Relaxed structures from a DFT study of NH2 adsorbed on hydroxylated monoclinic HfO2(-111), with 2.3 terminal OH, 2.3 bridging OH and 2.3 H2O per nm²

They can include metastable forms and reference structures, such as a clean host or a free molecule. Learned potentials proposed many of the starting structures, and made any amorphous part.

A slab (H26Hf36NO84, net moment 1 μB), relaxed in r2SCAN+rVV10 with the first 54 atoms held:
147
Lattice="11.8704 0 0 -4.9449 11.0328 0 0 0 28" pbc="T T F"
H 5.781 0.335 5.001
H 0.175 4.016 5.002
H 6.436 7.677 5
H 2.74 1.61 5.149
H 3.403 8.965 5.148
O 3.085 2.509 5.249
H 2.27 3.106 5.204
H 9.008 5.277 5.155
O -2.521 6.178 5.25
H 8.532 6.772 5.204
O 3.746 9.864 5.249
H 2.93 10.46 5.204
O 6.57 0.337 5.549
O 0.965 4.016 5.55
O 7.226 7.679 5.548
H 7.351 2.435 5.778
H 1.745 6.111 5.779
H -3.86 9.795 5.774
O 7.866 3.129 6.224
O 2.26 6.805 6.224
O -3.345 10.486 6.223
O 10.631 0.476 6.784
O 5.026 4.154 6.785
O -0.58 7.831 6.784
O 4.208 0.469 6.934
O -1.397 4.146 6.936
O 4.867 7.824 6.936
Hf 9.511 2.274 7.338
Hf 3.906 5.952 7.338
Hf -1.699 9.63 7.337
Hf 3.778 2.548 7.42
Hf -1.828 6.225 7.42
Hf 4.438 9.903 7.42
O 8.237 0.675 7.487
O 2.632 4.353 7.487
O -2.974 8.031 7.483
Hf 6.253 0.118 7.598
O 1.75 1.951 7.561
Hf 0.649 3.796 7.598
O 8.016 5.628 7.565
Hf 6.913 7.473 7.598
O 2.41 9.307 7.561
Hf 0.501 0.396 7.899
Hf 6.766 4.074 7.9
Hf 1.161 7.751 7.899
O 5.815 2.093 8.199
O 0.21 5.771 8.199
O 6.476 9.449 8.198
O -0.583 2.231 8.48
O 5.682 5.909 8.48
O 0.077 9.586 8.479
O 8.479 3.11 8.806
O 2.873 6.789 8.806
O -2.731 10.466 8.805
O 3.736 2.843 9.459
O -1.865 6.526 9.46
O 4.397 10.193 9.458
O 6.618 0.158 9.836
O 1.015 3.84 9.84
O 7.275 7.518 9.844
O 0.204 0.29 10.02
O 6.468 3.972 10.024
O 0.865 7.645 10.021
Hf 5.464 1.992 10.355
Hf -0.144 5.673 10.358
Hf 6.123 9.347 10.359
O 4.206 0.412 10.607
Hf -0.266 2.29 10.615
O -1.397 4.092 10.607
Hf 5.997 5.972 10.65
O 4.867 7.768 10.623
Hf 0.394 9.644 10.614
O 9.646 1.683 10.806
Hf 8.508 3.488 10.806
O 4.036 5.357 10.814
Hf 2.91 7.159 10.815
O -1.566 9.037 10.808
Hf -2.701 10.837 10.809
Hf 8.393 0.104 11.03
Hf 2.786 3.774 11.036
Hf -2.82 7.456 11.038
O 1.77 1.799 11.396
O 8.043 5.485 11.389
O 2.43 9.154 11.395
O 7.23 1.941 11.564
O 1.628 5.617 11.579
O -3.98 9.293 11.577
O 4.514 2.921 11.936
O -1.087 6.607 11.94
O 5.179 10.288 11.936
O -0.25 2.633 12.629
O 0.402 9.982 12.629
O 6.005 6.284 12.665
O 8.833 3.533 12.934
O -2.379 10.891 12.944
O 3.236 7.219 12.974
O 8.031 0.01 13.161
O 2.426 3.663 13.181
O -3.169 7.354 13.185
Hf 1.479 1.695 13.523
Hf 7.736 5.372 13.516
Hf 2.133 9.058 13.514
Hf 7.594 1.959 13.792
Hf 1.985 5.636 13.791
Hf -3.619 9.315 13.806
O 0.239 0.138 13.868
O 5.606 1.393 13.889
O 6.507 3.794 13.881
O 0.005 5.087 13.896
O 0.9 7.489 13.888
O 6.263 8.769 13.928
Hf 4.474 3.194 13.962
Hf -1.138 6.894 13.968
Hf 5.127 10.597 13.962
Hf -1.276 3.5 14.09
Hf -0.618 10.841 14.098
Hf 4.98 7.212 14.188
O 9.632 1.625 14.485
O 4.026 5.241 14.459
O -1.574 8.969 14.489
O 3.222 1.615 14.643
O -2.373 5.296 14.626
O 3.865 9.049 14.607
O 0.382 2.655 15.195
O 6.735 6.298 15.179
O 1.046 10.011 15.2
H 0.893 3.369 15.618
H 7.236 6.992 15.639
H 1.561 10.734 15.606
O 7.257 1.631 15.838
O 1.669 5.348 15.849
O -3.934 9.076 15.858
H 5.65 4.1 16.145
H 5.961 2.584 16.2
O 5.198 3.244 16.162
H 0.339 6.309 16.22
O -0.455 6.918 16.171
H -0.09 7.812 16.241
H 6.622 10.006 16.197
O 5.814 10.608 16.159
H 11.115 0.47 16.255
H 8.054 1.623 16.375
H 2.475 5.218 16.356
N 4.345 6.99 16.361
H -3.134 9.085 16.391
H 3.472 7.343 16.752
H 4.789 6.359 17.026

A slab (H26Hf36NO84, net moment 1 μB), relaxed in r2SCAN+rVV10 with the first 54 atoms held:
147
Lattice="11.8704 0 0 -4.9449 11.0328 0 0 0 28" pbc="T T F"
H 5.781 0.335 5.001
H 0.175 4.016 5.002
H 6.436 7.677 5
H 2.74 1.61 5.149
H 3.403 8.965 5.148
O 3.085 2.509 5.249
H 2.27 3.106 5.204
H 9.008 5.277 5.155
O -2.521 6.178 5.25
H 8.532 6.772 5.204
O 3.746 9.864 5.249
H 2.93 10.46 5.204
O 6.57 0.337 5.549
O 0.965 4.016 5.55
O 7.226 7.679 5.548
H 7.351 2.435 5.778
H 1.745 6.111 5.779
H -3.86 9.795 5.774
O 7.866 3.129 6.224
O 2.26 6.805 6.224
O -3.345 10.486 6.223
O 10.631 0.476 6.784
O 5.026 4.154 6.785
O -0.58 7.831 6.784
O 4.208 0.469 6.934
O -1.397 4.146 6.936
O 4.867 7.824 6.936
Hf 9.511 2.274 7.338
Hf 3.906 5.952 7.338
Hf -1.699 9.63 7.337
Hf 3.778 2.548 7.42
Hf -1.828 6.225 7.42
Hf 4.438 9.903 7.42
O 8.237 0.675 7.487
O 2.632 4.353 7.487
O -2.974 8.031 7.483
Hf 6.253 0.118 7.598
O 1.75 1.951 7.561
Hf 0.649 3.796 7.598
O 8.016 5.628 7.565
Hf 6.913 7.473 7.598
O 2.41 9.307 7.561
Hf 0.501 0.396 7.899
Hf 6.766 4.074 7.9
Hf 1.161 7.751 7.899
O 5.815 2.093 8.199
O 0.21 5.771 8.199
O 6.476 9.449 8.198
O -0.583 2.231 8.48
O 5.682 5.909 8.48
O 0.077 9.586 8.479
O 8.479 3.11 8.806
O 2.873 6.789 8.806
O -2.731 10.466 8.805
O 3.74 2.847 9.46
O -1.868 6.517 9.458
O 4.396 10.199 9.459
O 6.62 0.162 9.84
O 1.01 3.84 9.844
O 7.278 7.514 9.836
O 0.203 0.294 10.024
O 6.471 3.967 10.021
O 0.864 7.646 10.02
Hf 5.461 1.995 10.358
Hf -0.143 5.67 10.359
Hf 6.124 9.348 10.355
O 4.208 0.414 10.606
Hf -0.268 2.295 10.649
O -1.399 4.09 10.622
Hf 5.999 5.967 10.614
O 4.866 7.767 10.607
Hf 0.395 9.646 10.616
O 9.642 1.679 10.815
Hf 8.515 3.481 10.815
O 4.039 5.359 10.809
Hf 2.904 7.16 10.809
O -1.565 9.039 10.805
Hf -2.703 10.844 10.805
Hf 8.392 0.097 11.036
Hf 2.785 3.778 11.038
Hf -2.817 7.459 11.03
O 1.778 1.808 11.388
O 8.036 5.477 11.395
O 2.43 9.154 11.396
O 7.233 1.94 11.579
O 1.625 5.615 11.577
O -3.98 9.297 11.564
O 4.518 2.929 11.94
O -1.086 6.611 11.936
O 5.173 10.276 11.936
O 6.007 6.306 12.629
O 0.41 9.989 12.629
O -0.259 2.607 12.665
O 3.226 7.213 12.944
O -2.376 10.889 12.934
O 8.841 3.542 12.973
O 2.436 3.677 13.185
O -3.179 7.366 13.161
O 3.086 11.019 13.181
Hf 1.471 1.694 13.515
Hf 7.738 5.381 13.514
Hf 2.139 9.051 13.524
Hf 7.591 1.959 13.792
Hf 1.986 5.638 13.807
Hf -3.616 9.315 13.793
O 0.242 0.116 13.879
O 5.61 1.41 13.897
O 6.505 3.812 13.886
O -0.002 5.092 13.928
O 0.899 7.494 13.868
O 6.266 8.749 13.89
Hf 4.467 3.217 13.969
Hf -1.138 6.92 13.962
Hf 5.133 10.55 13.962
Hf 4.987 7.164 14.098
Hf -0.616 10.855 14.091
Hf -1.285 3.534 14.188
O 9.631 1.564 14.458
O 4.031 5.291 14.489
O -1.578 8.98 14.485
O 3.232 1.619 14.626
O -2.401 5.372 14.606
O 3.882 8.97 14.643
O 0.469 2.619 15.179
O 6.651 6.333 15.2
O 1.042 10.01 15.196
H 0.971 3.313 15.639
H 7.166 7.056 15.607
H 1.554 10.723 15.62
O -3.953 8.989 15.838
O 7.276 1.681 15.85
O 1.671 5.397 15.859
H 11.255 0.428 16.142
H 5.946 2.638 16.22
O 5.15 3.245 16.17
H 5.512 4.14 16.241
H 0.356 6.328 16.197
O -0.453 6.93 16.159
H 6.623 9.945 16.2
O 5.859 10.604 16.162
H -0.097 7.825 16.256
H 8.082 1.551 16.357
N 9.954 3.325 16.365
H 2.471 5.407 16.391
H -3.155 8.981 16.375
H 9.091 3.698 16.758
H 10.397 2.701 17.037

A slab (H26Hf36NO84, net moment 1 μB), relaxed in r2SCAN+rVV10 with the first 54 atoms held:
147
Lattice="11.8704 0 0 -4.9449 11.0328 0 0 0 28" pbc="T T F"
H 5.781 0.335 5.001
H 0.175 4.016 5.002
H 6.436 7.677 5
H 2.74 1.61 5.149
H 3.403 8.965 5.148
O 3.085 2.509 5.249
H 2.27 3.106 5.204
H 9.008 5.277 5.155
O -2.521 6.178 5.25
H 8.532 6.772 5.204
O 3.746 9.864 5.249
H 2.93 10.46 5.204
O 6.57 0.337 5.549
O 0.965 4.016 5.55
O 7.226 7.679 5.548
H 7.351 2.435 5.778
H 1.745 6.111 5.779
H -3.86 9.795 5.774
O 7.866 3.129 6.224
O 2.26 6.805 6.224
O -3.345 10.486 6.223
O 10.631 0.476 6.784
O 5.026 4.154 6.785
O -0.58 7.831 6.784
O 4.208 0.469 6.934
O -1.397 4.146 6.936
O 4.867 7.824 6.936
Hf 9.511 2.274 7.338
Hf 3.906 5.952 7.338
Hf -1.699 9.63 7.337
Hf 3.778 2.548 7.42
Hf -1.828 6.225 7.42
Hf 4.438 9.903 7.42
O 8.237 0.675 7.487
O 2.632 4.353 7.487
O -2.974 8.031 7.483
Hf 6.253 0.118 7.598
O 1.75 1.951 7.561
Hf 0.649 3.796 7.598
O 8.016 5.628 7.565
Hf 6.913 7.473 7.598
O 2.41 9.307 7.561
Hf 0.501 0.396 7.899
Hf 6.766 4.074 7.9
Hf 1.161 7.751 7.899
O 5.815 2.093 8.199
O 0.21 5.771 8.199
O 6.476 9.449 8.198
O -0.583 2.231 8.48
O 5.682 5.909 8.48
O 0.077 9.586 8.479
O 8.479 3.11 8.806
O 2.873 6.789 8.806
O -2.731 10.466 8.805
O 3.74 2.859 9.459
O -1.859 6.538 9.457
O 4.397 10.196 9.46
O 6.621 0.166 9.835
O 1.017 3.84 9.838
O 7.275 7.517 9.848
O 0.202 0.289 10.02
O 6.467 3.976 10.026
O 0.864 7.648 10.023
Hf 5.463 1.998 10.356
Hf -0.142 5.67 10.358
Hf 6.122 9.349 10.36
O 4.201 0.416 10.581
Hf -0.264 2.293 10.613
O -1.399 4.086 10.58
O 4.867 7.766 10.63
Hf 0.397 9.652 10.612
Hf 5.996 5.98 10.663
O 9.651 1.679 10.813
Hf 8.511 3.478 10.796
O 4.043 5.365 10.836
Hf 2.903 7.165 10.814
O -1.557 9.036 10.827
Hf -2.7 10.841 10.804
Hf 8.39 0.106 11.038
Hf 2.785 3.78 11.041
Hf -2.812 7.457 11.036
O 1.768 1.802 11.382
O 8.053 5.481 11.367
O 2.43 9.165 11.388
O 7.23 1.95 11.569
O 1.631 5.619 11.569
O -3.978 9.292 11.572
O 4.509 2.915 11.939
O -1.107 6.556 11.948
O 5.17 10.269 11.941
O -0.24 2.675 12.626
O 0.42 10.051 12.614
O 6.062 6.312 12.7
O 8.854 3.544 12.926
O -2.374 10.902 12.928
O 3.228 7.249 12.972
O 8.036 0.029 13.171
O 2.4 3.661 13.184
O -3.162 7.356 13.19
Hf 1.486 1.695 13.505
Hf 7.783 5.358 13.463
Hf 2.124 9.077 13.506
O 0.868 7.514 13.744
O 0.227 0.138 13.806
Hf 7.598 1.981 13.817
Hf 2.009 5.653 13.795
Hf -3.615 9.329 13.789
O 5.625 1.415 13.931
O 6.525 3.832 13.906
Hf 4.473 3.227 13.963
O 0.039 5.092 14.018
Hf -1.117 6.915 13.979
O 6.279 8.751 13.976
Hf 5.129 10.597 13.965
Hf -1.259 3.502 14.105
Hf -0.616 10.872 14.091
Hf 4.933 7.217 14.187
O 4.055 5.234 14.349
O 9.64 1.633 14.487
O -1.571 8.987 14.46
O 3.213 1.618 14.622
O -2.368 5.292 14.636
O 3.856 9.06 14.604
O 0.369 2.587 15.21
O 1.019 9.989 15.2
N 7.043 6.357 15.422
H 0.904 3.216 15.713
H 1.543 10.664 15.661
O 1.839 5.782 15.849
H 7.429 7.246 15.768
O 7.285 1.792 15.875
O -3.881 9.227 15.867
O -0.392 7.048 16.13
O 5.836 10.659 16.146
H 11.077 0.544 16.233
H 5.949 2.668 16.223
O 5.063 3.153 16.176
H 6.956 5.736 16.22
H 0.491 6.541 16.169
H -0.138 7.98 16.201
H 6.687 10.11 16.18
H 2.655 5.926 16.34
O 4.926 6.979 16.251
H 8.08 1.775 16.415
H -3.075 9.273 16.387
H 5.196 4.055 16.489
H 5.121 7.8 16.723
